Relaxed surfaces of WCo3N4 (Pmn21)

Miller indices refer to the conventional cell with roughly a = 6.4 Å, b = 5.5 Å, c = 5.1 Å. A slab's termination, or an adsorbate's site, needn't be the most stable one. Unless it was free, the lattice is the bulk crystal's, which may come from another functional.

A (110) slab (36 Co, 48 N and 12 W atoms), relaxed in r2SCAN:
96
Lattice="5.2781 0 0 0 16.7531 0 0 0 26.5359" pbc="T T F"
N 0.68 7.946 7.284
N 0.68 16.322 7.284
Co 2.455 7.598 7.678
Co 2.454 15.975 7.678
N 3.568 6.092 7.92
N 3.567 14.468 7.92
Co 0.177 6.278 7.973
Co 0.177 14.654 7.973
N 0.628 2.356 8.449
N 0.628 10.733 8.449
W 0.01 0.637 8.667
N 3.386 0.608 8.681
W 0.01 9.013 8.667
N 3.386 8.985 8.682
Co 2.482 2.289 8.757
Co 2.482 10.666 8.757
W 2.734 5.386 9.432
W 2.734 13.763 9.432
N 0.827 5.332 9.454
N 0.826 13.709 9.454
Co 0.01 3.586 9.817
N 3.324 3.617 9.811
Co 0.009 11.963 9.817
N 3.324 11.994 9.811
N 0.614 -0.001 10.389
N 0.614 8.375 10.389
Co 2.609 8.352 10.461
Co 2.609 16.729 10.461
N 3.279 6.503 10.843
Co 0.016 6.55 10.796
Co 0.016 14.927 10.796
N 3.279 14.879 10.843
N 0.651 2.997 11.608
Co 2.659 2.966 11.57
Co 2.659 11.343 11.57
N 0.651 11.374 11.608
Co 0.003 1.136 11.837
Co 0.003 9.512 11.837
N 3.288 1.114 11.918
N 3.288 9.491 11.918
N 0.617 5.896 12.561
Co 2.614 5.918 12.591
N 0.617 14.272 12.561
Co 2.614 14.294 12.591
W 0.011 4.15 12.942
W 0.011 12.527 12.942
N 3.406 4.142 12.959
N 3.406 12.518 12.959
N 0.767 0.536 13.577
W 2.65 0.527 13.594
N 0.767 8.912 13.577
W 2.65 8.903 13.594
Co 5.253 7.136 13.945
Co 5.253 15.513 13.945
N 3.256 7.158 13.975
N 3.256 15.535 13.975
N 0.649 3.563 14.618
N 0.649 11.94 14.618
Co 2.642 3.542 14.699
Co 2.642 11.918 14.699
N 3.29 1.68 14.928
N 3.29 10.057 14.928
Co 0.02 1.711 14.966
Co 0.02 10.087 14.966
Co 2.655 6.503 15.74
N 0.64 6.551 15.693
N 0.64 14.928 15.693
Co 2.655 14.88 15.74
N 3.253 4.679 16.146
Co 5.248 4.702 16.074
N 3.253 13.055 16.147
Co 5.248 13.078 16.074
N 0.685 1.06 16.725
Co 2.649 1.091 16.719
N 0.685 9.437 16.725
Co 2.649 9.468 16.719
W 0.095 7.668 17.104
N 3.466 7.722 17.082
W 0.095 16.044 17.104
N 3.465 16.098 17.082
Co 5.121 2.388 17.779
Co 5.121 10.764 17.779
W 2.649 4.041 17.869
N 0.747 4.069 17.854
N 0.747 12.446 17.854
W 2.649 12.417 17.869
N 3.267 2.321 18.087
N 3.267 10.698 18.087
Co 2.816 6.776 18.563
N 0.929 6.962 18.616
Co 2.816 15.153 18.563
N 0.928 15.338 18.616
Co 5.094 5.455 18.858
Co 5.093 13.832 18.858
N 3.319 5.108 19.252
N 3.319 13.485 19.252

A (110) slab (36 Co, 48 N and 12 W atoms), relaxed in r2SCAN:
96
Lattice="5.2781 0 0 0 16.7531 0 0 0 26.5359" pbc="T T F"
N 0.733 7.896 7.332
N 0.733 16.272 7.332
Co 2.558 7.598 7.654
Co 2.558 15.975 7.654
N 3.452 5.97 7.842
N 3.452 14.347 7.842
Co 0.07 6.222 7.927
Co 0.07 14.598 7.927
N 0.644 2.341 8.422
N 0.644 10.718 8.422
W 0.042 0.618 8.666
N 3.409 0.603 8.693
W 0.042 8.995 8.666
N 3.41 8.98 8.693
Co 2.486 2.259 8.754
Co 2.486 10.636 8.754
N 0.798 5.31 9.435
W 2.693 5.351 9.426
N 0.798 13.687 9.435
W 2.692 13.728 9.426
N 3.312 3.598 9.815
Co 5.277 3.553 9.808
Co 5.277 11.93 9.809
N 3.312 11.974 9.815
N 0.633 8.368 10.389
N 0.632 16.745 10.389
Co 2.631 8.356 10.476
Co 2.631 16.732 10.476
Co 0.014 6.543 10.787
N 3.278 6.494 10.804
Co 0.014 14.92 10.787
N 3.278 14.871 10.804
N 0.646 2.995 11.6
Co 2.657 2.966 11.586
Co 2.657 11.343 11.586
N 0.646 11.371 11.6
Co 0.012 1.127 11.838
Co 0.012 9.503 11.838
N 3.298 1.119 11.932
N 3.298 9.495 11.932
N 0.622 5.905 12.555
Co 2.625 5.925 12.574
N 0.622 14.281 12.555
Co 2.625 14.302 12.574
W 0.018 4.157 12.934
W 0.018 12.533 12.934
N 3.415 4.149 12.958
N 3.415 12.526 12.958
N 0.776 0.528 13.578
W 2.657 0.521 13.602
N 0.776 8.905 13.578
W 2.657 8.897 13.602
N 3.261 7.149 13.981
Co 5.264 7.129 13.962
N 3.261 15.526 13.981
Co 5.264 15.505 13.962
N 0.659 3.559 14.604
N 0.659 11.935 14.604
Co 2.651 3.551 14.698
Co 2.651 11.927 14.698
N 3.285 1.683 14.936
N 3.285 10.059 14.936
Co 0.018 1.711 14.95
Co 0.018 10.088 14.95
Co 2.654 6.511 15.749
N 0.639 6.56 15.732
N 0.639 14.936 15.732
Co 2.653 14.887 15.749
N 3.272 4.686 16.147
Co 5.27 4.698 16.06
N 3.271 13.062 16.147
Co 5.27 13.075 16.06
N 0.673 1.079 16.721
Co 2.638 1.124 16.727
N 0.673 9.456 16.721
Co 2.638 9.5 16.727
W 0.054 7.703 17.11
N 3.437 7.743 17.101
W 0.053 16.079 17.11
N 3.437 16.12 17.101
Co 5.125 2.418 17.782
N 0.771 4.074 17.843
Co 5.125 10.795 17.782
N 0.77 12.45 17.843
W 2.681 4.059 17.87
W 2.681 12.435 17.87
N 3.283 2.336 18.114
N 3.283 10.713 18.114
Co 2.709 6.832 18.609
Co 2.709 15.209 18.609
N 0.813 7.084 18.694
N 0.813 15.46 18.694
Co 5.197 5.455 18.881
Co 5.197 13.832 18.882
N 3.372 5.158 19.204
N 3.372 13.535 19.204

A (210) slab (48 Co, 64 N and 16 W atoms), relaxed in r2SCAN:
128
Lattice="5.2781 0 0 0 25.2639 0 0 0 24.0815" pbc="T T F"
N 0.839 3.988 7.462
N 0.839 16.62 7.463
N 0.867 0.705 7.65
N 0.708 7.029 7.566
N 0.833 10.287 7.646
N 0.709 19.661 7.567
N 0.834 22.919 7.648
N 0.866 13.337 7.65
Co 2.579 1.021 7.762
Co 2.662 3.719 7.765
Co 2.574 7.014 7.777
W 2.624 10.328 7.841
Co 2.578 13.653 7.762
Co 2.662 16.351 7.764
Co 2.575 19.647 7.777
W 2.625 22.96 7.841
Co 0.407 2.275 8.249
N 3.435 11.999 8.182
Co 0.406 14.908 8.249
N 3.435 24.632 8.184
N 3.477 5.396 8.277
W 0.113 5.459 8.315
N 3.367 8.655 8.292
N 3.477 18.029 8.277
W 0.112 18.091 8.315
N 3.368 21.287 8.292
Co 0.038 8.68 8.376
Co 0.079 11.887 8.417
Co 0.038 21.313 8.376
Co 0.08 24.519 8.418
N 3.713 2.303 8.467
N 3.713 14.935 8.467
N 0.687 5.463 10.146
Co 2.689 11.738 10.089
N 0.687 18.095 10.146
Co 2.689 24.37 10.09
N 0.864 2.342 10.233
W 2.752 2.298 10.181
Co 2.698 5.49 10.159
Co 2.676 8.832 10.203
W 2.752 14.93 10.181
N 0.864 14.973 10.233
Co 2.698 18.122 10.159
Co 2.675 21.463 10.204
N 0.658 8.73 10.288
N 0.701 11.79 10.303
N 0.658 21.362 10.288
N 0.701 24.422 10.304
N 3.328 0.728 11.052
N 3.366 3.832 11.072
Co 0.083 3.893 11.14
Co 0.02 7.03 11.076
N 3.305 7.118 11.104
N 3.327 13.36 11.053
Co 0.083 16.525 11.139
N 3.366 16.464 11.072
Co 0.02 19.661 11.076
N 3.306 19.75 11.104
Co 0.053 0.813 11.155
W 0.062 10.261 11.194
N 3.449 10.3 11.187
Co 0.053 13.445 11.154
W 0.061 22.892 11.194
N 3.448 22.931 11.187
Co 2.722 0.787 12.942
Co 2.692 3.867 12.927
N 0.809 7.013 12.894
W 2.7 7.052 12.887
Co 2.722 13.42 12.942
Co 2.692 16.499 12.927
N 0.81 19.645 12.894
W 2.701 19.684 12.888
N 0.727 0.849 13.009
N 0.688 3.952 13.029
N 0.667 10.194 12.977
Co 2.659 10.283 13.005
N 0.727 13.481 13.009
N 0.688 16.585 13.029
N 0.666 22.826 12.978
Co 2.659 22.915 13.006
N 3.503 2.339 13.849
N 3.34 5.522 13.778
N 3.297 8.583 13.793
N 3.503 14.971 13.849
N 3.34 18.154 13.779
N 3.297 21.215 13.794
W 0.113 2.383 13.901
Co 0.036 8.481 13.878
Co 0.059 11.822 13.922
N 3.326 11.849 13.936
W 0.113 15.015 13.9
Co 0.037 21.112 13.878
Co 0.059 24.454 13.923
N 3.326 24.481 13.936
Co 0.05 5.574 13.992
Co 0.05 18.207 13.992
N 1.074 2.377 15.615
N 1.074 15.009 15.614
Co 2.719 5.425 15.663
Co 2.677 8.632 15.705
Co 2.718 18.057 15.664
Co 2.677 21.264 15.706
Co 3.046 2.405 15.833
N 0.729 8.657 15.789
N 0.838 11.916 15.804
W 2.751 11.853 15.767
Co 3.045 15.037 15.832
N 0.728 21.29 15.789
N 0.838 24.548 15.804
W 2.752 24.485 15.767
N 0.796 5.313 15.898
N 0.796 17.945 15.899
W 5.264 6.984 16.24
W 5.263 19.617 16.24
Co 0.023 0.962 16.316
Co 5.218 3.659 16.32
Co 5.214 10.297 16.305
Co 0.023 13.593 16.317
Co 5.217 16.291 16.319
Co 5.213 22.93 16.305
N 3.506 3.976 16.432
N 3.473 7.025 16.434
N 3.505 16.607 16.431
N 3.472 19.658 16.436
N 3.348 10.283 16.515
N 3.347 22.916 16.515
N 3.478 0.693 16.619
N 3.478 13.324 16.619

A (120) slab (36 Co, 48 N and 12 W atoms, net moment 3.4 μB), relaxed in r2SCAN with the first 48 atoms held:
96
Lattice="5.2781 0 0 0 13.8505 0 0 0 30.7239" pbc="T T F"
W 0.01 8.349 11.801
N 3.407 8.354 11.801
N 0.637 10.117 11.99
Co 2.637 10.169 11.976
Co 5.275 13.784 12.418
N 3.28 13.764 12.464
Co 2.652 1.786 12.647
N 0.639 1.789 12.696
Co 0.012 5.394 13.029
N 3.278 5.391 12.98
N 0.641 7.266 13.213
Co 2.636 7.246 13.259
N 3.276 10.913 13.687
Co 5.276 10.861 13.7
N 0.768 12.676 13.876
W 2.649 12.681 13.875
W 0.01 2.486 14.325
N 3.407 2.491 14.325
N 0.637 4.254 14.513
Co 2.637 4.306 14.5
Co 5.275 7.921 14.941
N 3.28 7.901 14.987
N 0.639 9.776 15.22
Co 2.652 9.773 15.171
N 3.278 13.378 15.504
Co 0.012 13.382 15.553
N 0.641 1.403 15.737
Co 2.636 1.383 15.783
Co 5.276 4.998 16.224
N 3.276 5.05 16.211
N 0.768 6.813 16.399
W 2.649 6.818 16.399
W 0.01 10.473 16.849
N 3.407 10.478 16.848
N 0.637 12.241 17.037
Co 2.637 12.293 17.024
N 3.28 2.038 17.511
Co 5.275 2.058 17.465
N 0.639 3.913 17.744
Co 2.652 3.91 17.695
N 3.278 7.515 18.028
Co 0.012 7.519 18.077
N 0.641 9.39 18.26
Co 2.636 9.37 18.306
N 3.276 13.037 18.734
Co 5.276 12.985 18.748
N 0.768 0.95 18.923
W 2.649 0.955 18.923
N 3.686 11.738 7.601
N 0.708 13.565 7.608
Co 0.268 11.753 7.758
Co 2.495 13.161 7.784
N 3.368 8.763 8.677
W 2.873 10.557 8.815
N 0.945 10.434 8.871
Co 5.165 8.869 8.965
N 3.39 0.34 9.171
W 0.011 0.362 9.219
N 0.646 2.05 9.544
Co 2.526 1.941 9.77
N 3.337 5.741 9.977
Co 5.189 6.032 10.143
Co 2.767 7.607 10.066
N 0.791 7.699 10.166
Co 0.044 11.244 10.479
N 3.304 11.253 10.521
N 0.61 13.117 10.691
Co 2.612 13.095 10.721
Co 0.019 2.904 11.155
N 3.312 2.919 11.175
N 0.769 4.734 11.313
W 2.663 4.698 11.328
W 0.024 4.606 19.396
N 3.408 4.57 19.411
N 0.673 6.385 19.549
Co 2.658 6.4 19.569
N 3.249 10.037 20.033
Co 5.251 10.06 20.003
N 0.665 11.901 20.203
Co 2.683 11.911 20.245
N 3.43 1.605 20.558
Co 2.55 3.272 20.581
Co 0.128 1.697 20.657
N 0.697 3.563 20.746
Co 5.165 7.363 20.954
N 3.285 7.254 21.18
W 2.65 8.942 21.505
N 0.751 8.964 21.553
Co 2.526 0.435 21.759
W 0.234 12.598 21.909
N 3.584 12.721 21.853
N 0.729 0.541 22.047
Co 5.134 9.993 22.94
Co 2.907 11.402 22.966
N 3.347 9.59 23.116
N 1.047 11.416 23.123
